Relaxed structures: Y2MoN2O2

In Y2MoN2O2, every Y atom was replaced by Sc, La or Lu. Each began in the structure of Y2MoN2O2, and the atoms and the lattice relaxed within its symmetry.

Sc2MoN2O2 (P-6m2), held on the lattice of Y2MoN2O2, spin-polarized, relaxed in PBEsol (VASP):
{"group": "P-6m2", "cell": {"a": 3.351, "c": 9.603}, "sites": [["Mo", "1b", 0, 0, 0.5], ["N", "1a", 0, 0, 0], ["N", "1f", "2/3", "1/3", 0.5], ["O", "2g", 0, 0, 0.2711], ["Sc", "2h", "1/3", "2/3", 0.1556]]}
